Relaxed surfaces of LaPt4Zn6 (P-6m2)

Miller indices refer to the conventional cell with roughly a = 7.4 Å, c = 4.1 Å. A slab's termination, or an adsorbate's site, needn't be the most stable one. Unless it was free, the lattice is the bulk crystal's, which may come from another functional.

A (20-21) slab (4 La, 16 Pt and 24 Zn atoms), relaxed in RPBE with the first 22 atoms held:
44
Lattice="7.4301 0 0 3.715 10.4573 0 0 0 24.8531" pbc="T T F"
Zn 7.43 3.232 10.41
Pt 7.43 5.889 10.356
Zn 3.715 0.279 10.844
Zn 5.978 8.029 10.963
Zn 8.882 8.029 10.963
La 0 0 11.202
Zn 2.251 5.089 11.38
Zn 5.179 5.089 11.38
Pt 2.227 2.416 11.456
Pt 5.203 2.416 11.456
Pt 3.715 7.25 11.961
Zn 7.43 6.481 12.946
Pt 7.43 9.138 12.892
Zn 3.715 3.528 13.38
Zn 2.263 0.821 13.499
Zn 5.167 0.821 13.499
La 7.43 3.249 13.738
Zn 5.179 8.338 13.917
Zn 9.681 8.338 13.917
Pt 2.227 5.665 13.992
Pt 5.203 5.665 13.992
Pt 7.43 0.042 14.497
Zn 7.43 0.122 7.903
Pt 7.43 2.665 7.879
Zn 5.978 4.692 8.432
Zn 8.882 4.692 8.432
Zn 7.43 7.634 8.478
Zn 2.275 1.851 8.817
Zn 5.155 1.851 8.817
La 3.715 7.247 8.897
Pt 5.857 9.649 8.944
Pt 9.003 9.649 8.944
Pt 3.715 4.056 9.393
Pt 3.715 1.939 15.439
Zn 3.715 6.68 15.968
Zn 2.338 4.061 16.052
Zn 5.092 4.061 16.052
La 7.43 6.728 16.103
Zn 7.43 9.943 16.291
Zn 1.456 1.106 16.4
Zn 5.974 1.106 16.4
Pt 5.143 8.82 16.435
Pt 9.717 8.82 16.435
Pt 7.43 3.287 16.626

A (20-21) slab (4 La, 16 Pt and 24 Zn atoms), relaxed in RPBE with the first 22 atoms held:
44
Lattice="7.4301 0 0 3.715 10.4573 0 0 0 24.8531" pbc="T T F"
Pt 7.43 2.665 6.629
Zn 7.43 0.122 6.653
Zn 5.978 4.692 7.182
Zn 8.882 4.692 7.182
Zn 7.43 7.634 7.228
Zn 2.275 1.851 7.567
Zn 5.155 1.851 7.567
La 3.715 7.247 7.647
Pt 5.857 9.649 7.694
Pt 9.003 9.649 7.694
Pt 3.715 4.056 8.143
Pt 7.43 5.889 9.106
Zn 7.43 3.232 9.16
Zn 3.715 0.279 9.594
Zn 5.978 8.029 9.713
Zn 8.882 8.029 9.713
La 0 0 9.952
Zn 2.251 5.089 10.13
Zn 5.179 5.089 10.13
Pt 2.227 2.416 10.206
Pt 5.203 2.416 10.206
Pt 3.715 7.25 10.711
Pt 7.43 9.15 11.612
Zn 7.43 6.466 11.653
Zn 3.715 3.529 12.125
Zn 2.314 0.825 12.278
Zn 5.116 0.825 12.278
La 7.43 3.247 12.473
Zn 5.216 8.354 12.613
Zn 9.644 8.354 12.613
Pt 2.236 5.694 12.755
Pt 5.194 5.694 12.755
Pt 7.43 0.027 13.143
Pt 3.715 1.966 14.219
Zn 3.715 6.711 14.714
Zn 2.333 4.086 14.806
Zn 5.097 4.086 14.806
La 7.43 6.77 14.817
Zn 1.431 1.103 15.104
Zn 5.999 1.103 15.104
Pt 5.145 8.847 15.136
Pt 9.715 8.847 15.136
Zn 7.43 9.976 15.096
Pt 7.43 3.288 15.355

A (20-21) slab (4 La, 16 Pt and 24 Zn atoms), relaxed in RPBE with the first 22 atoms held:
44
Lattice="7.4301 0 0 3.715 10.4573 0 0 0 24.8531" pbc="T T F"
Pt 7.43 3.287 6.977
Zn 1.456 1.106 7.203
Zn 5.974 1.106 7.203
Pt 5.143 8.82 7.168
Pt 9.717 8.82 7.168
Zn 7.43 9.943 7.312
La 7.43 6.728 7.5
Zn 2.338 4.061 7.551
Zn 5.092 4.061 7.551
Zn 3.715 6.68 7.635
Pt 3.715 1.939 8.164
Pt 7.43 0.042 9.106
Pt 2.227 5.665 9.611
Pt 5.203 5.665 9.611
Zn 5.179 8.338 9.687
Zn 9.681 8.338 9.687
La 7.43 3.249 9.865
Zn 2.263 0.821 10.104
Zn 5.167 0.821 10.104
Zn 3.715 3.528 10.223
Zn 7.43 6.481 10.657
Pt 7.43 9.138 10.711
Pt 3.715 7.212 11.65
Pt 2.234 2.412 12.144
Pt 5.196 2.412 12.144
Zn 2.209 5.062 12.222
Zn 5.221 5.062 12.222
La 3.715 10.426 12.319
Zn 6.013 7.996 12.563
Zn 8.847 7.996 12.563
Zn 3.715 0.288 12.765
Zn 7.43 3.197 13.167
Pt 7.43 5.882 13.38
Pt 3.715 4.028 14.194
Pt 5.84 9.629 14.6
Pt 9.021 9.629 14.6
La 3.715 7.228 14.651
Zn 2.271 1.822 14.775
Zn 5.159 1.822 14.775
Zn 5.955 4.639 15.198
Zn 8.905 4.639 15.198
Zn 7.43 7.679 15.166
Zn 7.43 0.097 15.655
Pt 7.43 2.63 15.717

A (20-21) slab with Cl added as an adsorbate (1 Cl, 4 La, 16 Pt and 24 Zn atoms), relaxed in RPBE with the first 22 atoms held:
45
Lattice="7.4301 0 0 3.715 10.4573 0 0 0 24.8531" pbc="T T F"
Pt 7.43 3.287 6.977
Zn 1.456 1.106 7.203
Zn 5.974 1.106 7.203
Pt 5.143 8.82 7.168
Pt 9.717 8.82 7.168
Zn 7.43 9.943 7.312
La 7.43 6.728 7.5
Zn 2.338 4.061 7.551
Zn 5.092 4.061 7.551
Zn 3.715 6.68 7.635
Pt 3.715 1.939 8.164
Pt 7.43 0.042 9.106
Pt 2.227 5.665 9.611
Pt 5.203 5.665 9.611
Zn 5.179 8.338 9.687
Zn 9.681 8.338 9.687
La 7.43 3.249 9.865
Zn 2.263 0.821 10.104
Zn 5.167 0.821 10.104
Zn 3.715 3.528 10.223
Zn 7.43 6.481 10.657
Pt 7.43 9.138 10.711
Pt 3.717 7.223 11.637
Pt 2.229 2.437 12.116
Pt 5.225 2.437 12.122
Zn 2.186 5.104 12.223
Zn 5.239 5.099 12.228
La 3.711 10.43 12.331
Zn 5.994 7.996 12.587
Zn 8.865 7.998 12.577
Zn 3.699 0.326 12.726
Zn 7.457 3.235 13.176
Pt 7.448 5.91 13.43
Pt 3.675 4.034 14.119
Pt 9.014 9.721 14.537
Pt 5.802 9.714 14.565
Zn 2.249 1.89 14.764
Zn 5.137 1.888 14.771
La 3.659 7.229 14.822
Zn 5.912 4.649 15.148
Zn 7.394 7.783 15.115
Zn 8.941 4.711 15.37
Zn 7.404 0.154 15.659
Pt 7.42 2.684 15.707
Cl 2.318 6.354 17.119

A (20-21) slab with OH added as an adsorbate (1 H, 4 La, 1 O, 16 Pt and 24 Zn atoms), relaxed in RPBE with the first 22 atoms held:
46
Lattice="7.4301 0 0 3.715 10.4573 0 0 0 24.8531" pbc="T T F"
Pt 7.43 3.287 6.977
Zn 1.456 1.106 7.203
Zn 5.974 1.106 7.203
Pt 5.143 8.82 7.168
Pt 9.717 8.82 7.168
Zn 7.43 9.943 7.312
La 7.43 6.728 7.5
Zn 2.338 4.061 7.551
Zn 5.092 4.061 7.551
Zn 3.715 6.68 7.635
Pt 3.715 1.939 8.164
Pt 7.43 0.042 9.106
Pt 2.227 5.665 9.611
Pt 5.203 5.665 9.611
Zn 5.179 8.338 9.687
Zn 9.681 8.338 9.687
La 7.43 3.249 9.865
Zn 2.263 0.821 10.104
Zn 5.167 0.821 10.104
Zn 3.715 3.528 10.223
Zn 7.43 6.481 10.657
Pt 7.43 9.138 10.711
Pt 3.713 7.228 11.634
Pt 2.234 2.436 12.115
Pt 5.246 2.438 12.118
Zn 2.199 5.103 12.228
Zn 5.242 5.109 12.226
La 11.135 10.436 12.333
Zn 5.982 8.006 12.59
Zn 8.864 8.01 12.58
Zn 3.708 0.331 12.726
Zn 7.472 3.246 13.186
Pt 7.458 5.915 13.414
Pt 3.701 4.016 14.101
Pt 8.993 9.721 14.563
Pt 5.783 9.752 14.558
Zn 2.252 1.913 14.768
Zn 5.167 1.894 14.774
La 3.621 7.235 14.86
Zn 5.921 4.677 15.147
Zn 7.334 7.798 15.088
Zn 8.987 4.735 15.412
Zn 7.386 0.192 15.658
Pt 7.437 2.728 15.725
O 2.432 6.247 16.6
H 9.32 6.529 17.353

A (20-21) slab with OH added as an adsorbate (1 H, 4 La, 1 O, 16 Pt and 24 Zn atoms), relaxed in RPBE with the first 22 atoms held:
46
Lattice="7.4301 0 0 3.715 10.4573 0 0 0 24.8531" pbc="T T F"
Pt 7.43 3.287 6.977
Zn 1.456 1.106 7.203
Zn 5.974 1.106 7.203
Pt 5.143 8.82 7.168
Pt 9.717 8.82 7.168
Zn 7.43 9.943 7.312
La 7.43 6.728 7.5
Zn 2.338 4.061 7.551
Zn 5.092 4.061 7.551
Zn 3.715 6.68 7.635
Pt 3.715 1.939 8.164
Pt 7.43 0.042 9.106
Pt 2.227 5.665 9.611
Pt 5.203 5.665 9.611
Zn 5.179 8.338 9.687
Zn 9.681 8.338 9.687
La 7.43 3.249 9.865
Zn 2.263 0.821 10.104
Zn 5.167 0.821 10.104
Zn 3.715 3.528 10.223
Zn 7.43 6.481 10.657
Pt 7.43 9.138 10.711
Pt 3.715 7.238 11.607
Pt 2.219 2.449 12.118
Pt 5.211 2.449 12.118
Zn 2.203 5.118 12.23
Zn 5.227 5.118 12.23
La 3.715 10.415 12.334
Zn 5.974 8.002 12.597
Zn 8.886 8.002 12.597
Zn 3.715 0.341 12.701
Zn 7.43 3.215 13.173
Pt 7.43 5.924 13.415
Pt 3.715 4.034 14.134
Pt 5.865 9.745 14.55
Pt 8.995 9.745 14.55
Zn 2.267 1.895 14.768
Zn 5.163 1.895 14.768
La 3.715 7.26 15.044
Zn 7.43 7.782 15.123
Zn 5.94 4.644 15.177
Zn 8.92 4.644 15.177
Zn 7.43 0.147 15.627
Pt 7.43 2.673 15.741
O 3.715 7.089 17.155
H 3.715 7.001 18.118

A (10-10) slab (2 La, 8 Pt and 12 Zn atoms), relaxed in RPBE with the first 11 atoms held:
22
Lattice="4.1216 0 0 0 7.4301 0 0 0 27.2028" pbc="T T F"
Zn 2.061 1.497 6.682
Zn 2.061 5.933 6.682
Pt 0 0 7.305
Pt 2.061 3.715 7.924
Zn 0 2.235 8.664
Zn 0 5.195 8.664
Zn 2.061 0 9.086
Pt 2.061 2.227 10.412
Pt 2.061 5.203 10.412
Zn 0 3.715 11.244
La 0 0 11.698
Zn 2.061 2.246 12.997
Zn 2.061 5.184 12.997
Pt 0 3.715 13.852
Pt 2.061 0 14.292
Zn 0 1.458 15.186
Zn 0 5.972 15.186
Zn 2.061 3.715 15.457
Pt 2.061 1.538 17.001
Pt 2.061 5.892 17.001
Zn 0 0 17.729
La 0 3.715 17.789

A (10-10) slab with Cl added as an adsorbate (1 Cl, 4 La, 16 Pt and 24 Zn atoms), relaxed in RPBE with the first 22 atoms held:
45
Lattice="-8.2432 0 0 -4.1216 -7.4301 0 0 0 27.2028" pbc="T T F"
Zn -10.304 -5.933 6.682
Zn -6.182 -5.933 6.682
Zn -6.182 -1.497 6.682
Zn -2.061 -1.497 6.682
Pt -4.122 0 7.305
Pt 0 0 7.305
Pt -6.182 -3.715 7.924
Pt -2.061 -3.715 7.924
Zn -8.243 -5.195 8.664
Zn -4.122 -5.195 8.664
Zn -8.243 -2.235 8.664
Zn -4.122 -2.235 8.664
Zn -6.182 0 9.086
Zn -2.061 0 9.086
Pt -10.304 -5.203 10.412
Pt -6.182 -5.203 10.412
Pt -6.182 -2.227 10.412
Pt -2.061 -2.227 10.412
Zn -8.243 -3.715 11.244
Zn -4.122 -3.715 11.244
La -4.122 0 11.698
La 0 0 11.698
Zn -10.304 -5.158 12.993
Zn -6.182 -5.181 13.004
Zn -2.061 -2.272 12.993
Zn -6.182 -2.249 13.004
Pt -8.225 -3.715 13.854
Pt -4.139 -3.715 13.854
Pt -10.304 -7.414 14.257
Pt -2.061 -0.016 14.257
Zn -8.21 -5.957 15.173
Zn -4.154 -5.957 15.173
Zn -8.21 -1.473 15.173
Zn -4.154 -1.473 15.173
Zn -2.061 -3.715 15.465
Zn -6.182 -3.715 15.562
Pt -10.304 -5.934 16.889
Pt -2.061 -1.496 16.889
Pt -6.182 -5.905 17.011
Pt -6.182 -1.525 17.011
Zn -4.122 0 17.698
Zn 0 0 17.698
La -8.36 -3.715 17.962
La -4.005 -3.715 17.962
Cl -2.061 -3.715 20.114

A (10-10) slab with Cl added as an adsorbate (1 Cl, 4 La, 16 Pt and 24 Zn atoms), relaxed in RPBE with the first 22 atoms held:
45
Lattice="-8.2432 0 0 -4.1216 -7.4301 0 0 0 27.2028" pbc="T T F"
Zn -10.304 -5.933 6.682
Zn -6.182 -5.933 6.682
Zn -6.182 -1.497 6.682
Zn -2.061 -1.497 6.682
Pt -4.122 0 7.305
Pt 0 0 7.305
Pt -6.182 -3.715 7.924
Pt -2.061 -3.715 7.924
Zn -8.243 -5.195 8.664
Zn -4.122 -5.195 8.664
Zn -8.243 -2.235 8.664
Zn -4.122 -2.235 8.664
Zn -6.182 0 9.086
Zn -2.061 0 9.086
Pt -10.304 -5.203 10.412
Pt -6.182 -5.203 10.412
Pt -6.182 -2.227 10.412
Pt -2.061 -2.227 10.412
Zn -8.243 -3.715 11.244
Zn -4.122 -3.715 11.244
La -4.122 0 11.698
La 0 0 11.698
Zn -10.307 -5.17 12.999
Zn -6.18 -5.17 12.999
Zn -6.18 -2.26 12.999
Zn -2.064 -2.26 12.999
Pt -8.243 -3.716 13.845
Pt -4.122 -3.715 13.862
Pt -6.182 0 14.261
Pt -2.061 0 14.261
Zn -8.243 -5.952 15.189
Zn -4.122 -5.97 15.158
Zn -8.243 -1.478 15.188
Zn -4.122 -1.46 15.157
Zn -10.278 -3.714 15.509
Zn -6.209 -3.714 15.509
Pt -10.336 -5.92 16.955
Pt -6.15 -5.92 16.955
Pt -6.151 -1.507 16.953
Pt -2.093 -1.507 16.953
Zn -8.243 -7.398 17.722
Zn -8.243 -0.029 17.722
La -4.122 -3.714 17.851
La -8.243 -3.713 18.032
Cl -8.243 -3.712 20.662

A (10-10) slab with OH added as an adsorbate (1 H, 4 La, 1 O, 16 Pt and 24 Zn atoms), relaxed in RPBE with the first 22 atoms held:
46
Lattice="-8.2432 0 0 -4.1216 -7.4301 0 0 0 27.2028" pbc="T T F"
Zn -10.304 -5.933 6.682
Zn -6.182 -5.933 6.682
Zn -6.182 -1.497 6.682
Zn -2.061 -1.497 6.682
Pt -4.122 0 7.305
Pt 0 0 7.305
Pt -6.182 -3.715 7.924
Pt -2.061 -3.715 7.924
Zn -8.243 -5.195 8.664
Zn -4.122 -5.195 8.664
Zn -8.243 -2.235 8.664
Zn -4.122 -2.235 8.664
Zn -6.182 0 9.086
Zn -2.061 0 9.086
Pt -10.304 -5.203 10.412
Pt -6.182 -5.203 10.412
Pt -6.182 -2.227 10.412
Pt -2.061 -2.227 10.412
Zn -8.243 -3.715 11.244
Zn -4.122 -3.715 11.244
La -4.122 0 11.698
La 0 0 11.698
Zn -10.304 -5.152 12.99
Zn -6.182 -5.185 13.006
Zn -2.061 -2.275 12.995
Zn -6.182 -2.245 13.004
Pt -8.217 -3.716 13.857
Pt -4.147 -3.716 13.857
Pt -10.304 -7.409 14.246
Pt -2.061 -0.019 14.256
Zn -8.195 -5.957 15.184
Zn -4.168 -5.957 15.183
Zn -8.2 -1.47 15.174
Zn -4.164 -1.47 15.174
Zn -10.304 -3.73 15.452
Zn -6.182 -3.709 15.596
Pt -10.304 -5.972 16.864
Pt -2.06 -1.487 16.876
Pt -6.182 -5.903 17.037
Pt -6.182 -1.503 17.022
Zn -8.234 -7.429 17.707
Zn -4.13 -7.429 17.707
La -8.42 -3.697 17.98
La -3.944 -3.698 17.979
O -10.303 -3.829 19.551
H -10.303 -4.661 20.059

A (10-10) slab with OH added as an adsorbate (1 H, 4 La, 1 O, 16 Pt and 24 Zn atoms), relaxed in RPBE with the first 22 atoms held:
46
Lattice="-8.2432 0 0 -4.1216 -7.4301 0 0 0 27.2028" pbc="T T F"
Zn -10.304 -5.933 6.682
Zn -6.182 -5.933 6.682
Zn -6.182 -1.497 6.682
Zn -2.061 -1.497 6.682
Pt -4.122 0 7.305
Pt 0 0 7.305
Pt -6.182 -3.715 7.924
Pt -2.061 -3.715 7.924
Zn -8.243 -5.195 8.664
Zn -4.122 -5.195 8.664
Zn -8.243 -2.235 8.664
Zn -4.122 -2.235 8.664
Zn -6.182 0 9.086
Zn -2.061 0 9.086
Pt -10.304 -5.203 10.412
Pt -6.182 -5.203 10.412
Pt -6.182 -2.227 10.412
Pt -2.061 -2.227 10.412
Zn -8.243 -3.715 11.244
Zn -4.122 -3.715 11.244
La -4.122 0 11.698
La 0 0 11.698
Zn -10.315 -5.171 13
Zn -6.171 -5.171 13
Zn -6.172 -2.259 13
Zn -2.072 -2.258 13
Pt -8.244 -3.715 13.829
Pt -4.121 -3.715 13.88
Pt -6.182 -7.429 14.262
Pt -6.182 0 14.262
Zn -4.121 -5.978 15.158
Zn -8.245 -5.944 15.19
Zn -8.245 -1.485 15.19
Zn -4.121 -1.451 15.158
Zn -10.243 -3.714 15.514
Zn -6.244 -3.714 15.511
Pt -10.333 -5.926 16.957
Pt -6.155 -5.926 16.953
Pt -6.154 -1.502 16.954
Pt -2.09 -1.502 16.957
Zn -8.244 -7.406 17.717
Zn -8.244 -0.021 17.716
La -4.124 -3.715 17.781
La -8.239 -3.713 18.128
O -8.193 -3.708 20.27
H -8.184 -3.691 21.236

A (10-10) slab (2 La, 8 Pt and 12 Zn atoms), relaxed in r2SCAN with the first 8 atoms held:
22
Lattice="4.0504 0 0 0 7.2848 0 0 0 26.9711" pbc="T T F"
Pt 2.025 2.188 11.579
Pt 2.025 5.097 11.579
Zn 0 3.642 12.394
La 0 0 12.842
Zn 2.025 2.228 14.129
Zn 2.025 5.057 14.129
Pt 0 3.642 14.945
Pt 2.025 0 15.369
Zn 2.025 1.446 7.953
Zn 2.025 5.839 7.953
Pt 0 0 8.567
Pt 2.025 3.642 9.12
Zn 0 2.207 9.862
Zn 0 5.078 9.862
Zn 2.025 0 10.284
Zn 0 1.426 16.247
Zn 0 5.858 16.247
Zn 2.025 3.642 16.527
Pt 2.025 1.489 18.011
Pt 2.025 5.795 18.011
Zn 0 0 18.699
La 0 3.642 18.843

A (20-21) slab (5 La, 20 Pt and 30 Zn atoms), relaxed in r2SCAN with the first 14 atoms held:
55
Lattice="7.2848 0 0 3.6424 10.2676 0 0 0 27.1734" pbc="T T F"
Pt 3.642 7.117 11.887
Zn 7.285 6.374 12.841
Pt 7.285 8.975 12.797
Zn 3.642 3.471 13.273
Zn 2.228 0.807 13.398
Zn 5.057 0.807 13.398
La 7.285 3.196 13.627
Zn 5.075 8.192 13.804
Zn 9.495 8.192 13.804
Pt 2.188 5.57 13.875
Pt 5.097 5.57 13.875
Pt 7.285 0.045 14.376
Pt 3.642 1.903 15.286
Zn 7.285 9.57 15.33
Pt 7.285 2.522 7.947
Zn 7.285 0.044 7.974
Zn 5.857 4.516 8.424
Zn 8.713 4.516 8.424
Zn 7.285 7.486 8.444
Zn 2.247 1.771 8.825
Zn 5.038 1.771 8.825
La 3.642 7.066 8.871
Pt 5.779 9.445 8.944
Pt 8.79 9.445 8.944
Pt 3.642 3.932 9.375
Pt 7.285 5.741 10.202
Zn 7.285 3.139 10.42
Zn 3.642 0.278 10.788
Zn 5.902 7.846 10.961
Zn 8.667 7.846 10.961
La 3.642 10.245 11.193
Zn 2.196 4.98 11.314
Zn 5.089 4.98 11.314
Pt 2.204 2.369 11.399
Pt 5.08 2.369 11.399
Zn 3.642 6.669 15.742
Zn 2.276 3.998 15.906
Zn 5.009 3.998 15.906
La 7.285 6.405 16.121
Zn 1.461 1.114 16.232
Zn 5.823 1.114 16.232
Pt 5.096 8.774 16.395
Pt 9.473 8.774 16.395
Pt 7.285 3.21 16.761
Pt 3.642 5.134 17.797
Zn 3.642 9.732 18.343
Zn 4.989 7.202 18.415
Zn 9.581 7.202 18.415
La 7.285 9.808 18.481
Zn 3.642 2.715 18.607
Pt 1.396 1.594 18.703
Pt 5.889 1.594 18.703
Zn 5.865 4.25 18.665
Zn 8.705 4.25 18.665
Pt 7.285 6.379 18.942

A (10-11) slab (3 La, 12 Pt and 18 Zn atoms), relaxed in r2SCAN with the first 14 atoms held:
33
Lattice="7.2848 0 0 3.6424 7.4971 0 0 0 25.7683" pbc="T T F"
Pt 3.642 6.465 11.132
Zn 3.642 2.566 11.228
La 7.285 2.188 11.471
Zn 7.285 5.447 11.785
Pt 2.188 4.345 12.492
Pt 5.097 4.345 12.492
Pt 3.642 0.419 12.607
Zn 5.075 6.842 13.296
Zn 9.495 6.842 13.296
Zn 2.228 2.2 13.87
Zn 5.057 2.2 13.87
Pt 7.285 1.156 14.54
Zn 3.642 4.754 14.637
La 7.285 4.377 14.879
Zn 3.642 0.412 8.065
La 7.285 0.062 8.353
Zn 7.285 3.357 8.459
Pt 2.102 2.127 9.108
Pt 5.183 2.127 9.108
Pt 7.285 5.711 9.213
Zn 5.065 4.613 9.855
Zn 9.504 4.613 9.855
Zn 5.899 7.467 10.52
Zn 8.671 7.467 10.52
Pt 5.032 6.558 15.878
Pt 9.538 6.558 15.878
Pt 3.642 2.624 16.033
Zn 3.642 0.039 16.165
Zn 1.442 1.539 16.66
Zn 5.843 1.539 16.66
Zn 2.257 4.431 17.214
Zn 5.028 4.431 17.214
Pt 7.285 3.407 17.538

A (30-31) slab (6 La, 24 Pt and 36 Zn atoms), relaxed in r2SCAN with the first 28 atoms held:
66
Lattice="7.2848 0 0 3.6424 13.6912 0 0 0 26.8382" pbc="T T F"
Pt 2.188 2.379 11.365
Pt 5.097 2.379 11.365
La 0 0 11.553
Pt 7.285 9.127 11.553
Zn 5.871 11.301 11.761
Zn 8.699 11.301 11.761
Zn 7.285 6.578 12.069
Zn 5.075 8.54 12.685
Zn 9.495 8.54 12.685
Pt 3.642 10.73 12.862
Zn 3.642 3.801 13.021
Pt 2.188 5.974 13.231
Pt 5.097 5.974 13.231
La 7.285 3.595 13.419
Pt 7.285 12.722 13.419
Zn 2.228 1.205 13.628
Zn 5.057 1.205 13.628
Zn 7.285 10.172 13.935
Zn 5.075 12.134 14.551
Zn 9.495 12.134 14.551
Pt 7.285 0.633 14.728
Zn 3.642 7.396 14.887
Pt 5.097 9.569 15.097
Pt 9.473 9.569 15.097
Pt 3.642 2.626 15.285
La 7.285 7.189 15.285
Zn 2.228 4.799 15.494
Zn 5.057 4.799 15.494
Pt 7.286 2.092 7.892
Zn 1.502 4.106 8.128
Zn 5.784 4.105 8.129
Zn 3.642 13.326 8.389
Zn 2.192 1.347 8.917
Zn 5.096 1.35 8.92
Pt 3.643 3.45 9.175
Zn 7.283 10.481 9.446
Pt 5.761 12.517 9.507
Pt 8.805 12.519 9.506
Pt 7.286 5.523 9.64
La 3.64 10.167 9.833
Zn 5.888 7.611 9.92
Zn 8.683 7.612 9.923
Zn 7.285 3.007 10.264
Zn 2.245 4.983 10.779
Zn 5.042 4.985 10.777
Pt 3.644 7.23 10.953
Zn 3.642 0.213 11.149
Zn 3.644 0.046 15.769
Zn 1.475 1.938 16.343
Zn 5.811 1.939 16.342
Pt 7.285 4.109 16.501
Zn 3.642 10.932 16.82
La 7.284 10.819 17.026
Pt 5.133 13.045 17.059
Pt 9.437 13.045 17.061
Pt 3.642 6.216 17.158
Zn 2.296 8.354 17.361
Zn 4.989 8.353 17.361
Pt 7.285 7.681 18.084
Zn 5.882 5.519 18.166
Zn 8.689 5.518 18.167
Zn 3.644 4.061 18.467
Zn 7.287 0.756 18.608
La 3.646 0.979 18.711
Pt 1.412 2.905 18.682
Pt 5.876 2.906 18.682

A (11-22) slab (6 La, 24 Pt and 36 Zn atoms), relaxed in r2SCAN:
66
Lattice="8.3351 0 0 0 12.6176 0 0 0 26.6555" pbc="T T F"
Zn 0.785 1.428 7.974
Zn 4.985 3.37 8.088
Pt 0.832 11.563 8.278
Pt 3.019 2.103 8.932
Pt 7.232 2.654 9.022
Zn 7.326 10.027 8.989
Zn 3.155 12.189 9.012
La 3.155 6.415 9.228
Zn 5.301 1.105 9.587
Zn 1.955 9.765 9.631
Pt 5.903 5.144 9.654
Zn 6.182 7.632 9.693
Zn 1.131 3.411 9.982
Pt 5.369 11.242 10.016
Zn 8.216 5.823 10.625
Pt 0.104 8.341 10.571
La 8.165 0.045 10.693
Zn 4.051 3.681 10.685
Pt 4.131 8.811 10.667
Zn 2.889 1.255 11.365
Zn 7.063 3.451 11.404
Pt 2.902 11.304 11.485
Pt 2.165 5.079 11.66
Zn 6.461 9.602 11.719
Zn 2.239 7.638 11.92
Pt 5.188 2.037 12.285
Pt 0.958 2.507 12.489
La 5.159 6.246 12.502
Zn 0.957 9.966 12.454
Zn 5.149 12.12 12.452
Zn 8.107 7.583 13.057
Pt 8.049 5.031 13.173
Zn 3.869 9.634 13.245
Zn 3.251 3.325 13.411
Pt 7.406 11.34 13.483
Zn 7.348 1.275 13.598
Zn 6.163 3.657 14.201
Zn 1.97 5.811 14.203
Pt 6.162 8.816 14.166
La 1.961 12.554 14.154
Pt 1.932 8.345 14.371
Zn 4.881 1.33 14.735
Zn 0.659 3.293 14.937
Pt 4.955 11.388 14.995
Pt 4.218 4.995 15.17
Zn 4.231 7.563 15.291
Zn 0.057 9.759 15.252
Pt 2.989 2.503 15.988
La 7.29 6.354 15.962
Zn 3.069 9.989 15.97
Zn 7.239 12.132 16.031
Pt 7.016 2.032 16.085
Pt 1.751 4.933 16.64
Zn 5.989 9.72 16.673
Zn 0.938 1.323 16.962
Zn 5.164 3.457 17.024
Pt 1.217 11.453 17.002
Zn 1.819 7.414 17.068
La 3.965 0.106 17.427
Zn 3.965 5.88 17.643
Pt 8.223 8.963 17.633
Zn 8.129 3.719 17.667
Pt 4.101 8.412 17.723
Pt 6.288 5.254 18.377
Zn 2.135 9.679 18.568
Zn 6.335 7.737 18.682

A (11-21) slab (4 La, 16 Pt and 24 Zn atoms), relaxed in r2SCAN with the first 19 atoms held:
44
Lattice="8.3351 0 0 -1.2151 8.246 0 0 0 25.7107" pbc="T T F"
Zn 4.9 1.738 10.817
Pt 1.04 5.071 10.817
Zn 2.005 7.492 11.106
Pt 6.833 5.981 11.899
Zn 4.921 7.667 11.869
Zn 0.716 0.143 12.171
Pt 7.12 1.81 12.171
La 3.937 4.559 12.171
Pt 2.952 1.486 12.444
Zn 1.005 3.132 12.474
Zn 0.753 6.042 13.237
Zn 6.868 4.017 13.526
Pt 3.008 7.35 13.526
Zn 5.189 1.526 13.815
Pt 1.681 0.014 14.607
Zn -0.231 1.701 14.577
Zn 2.684 2.422 14.88
Pt 0.753 4.09 14.88
La 5.905 6.839 14.88
Zn 5.348 1.655 8.067
Pt 7.522 2.992 8.307
Zn 1.677 7.5 8.254
Zn 0.124 5.296 8.423
Zn 2.996 5.438 9.158
Pt 4.823 3.795 9.286
Pt 3.869 7.825 9.393
La 1.858 2.31 9.502
Zn 5.8 6.183 9.485
Zn 7.352 0.786 9.602
Pt -0.278 7.46 9.756
Zn 7.084 3.795 10.61
Zn 2.975 5.439 15.141
Pt 4.922 3.755 15.155
Zn 3.998 0.087 15.908
Pt 6.229 1.493 16.3
Zn 0.507 6.231 16.274
Zn 7.148 3.887 16.53
Zn 1.935 4.018 17.234
Pt 3.634 2.208 17.274
La 0.92 0.84 17.375
Pt 2.698 6.404 17.516
Zn 4.569 4.693 17.551
Pt 6.658 6.205 17.551
Zn 4.744 7.804 17.839
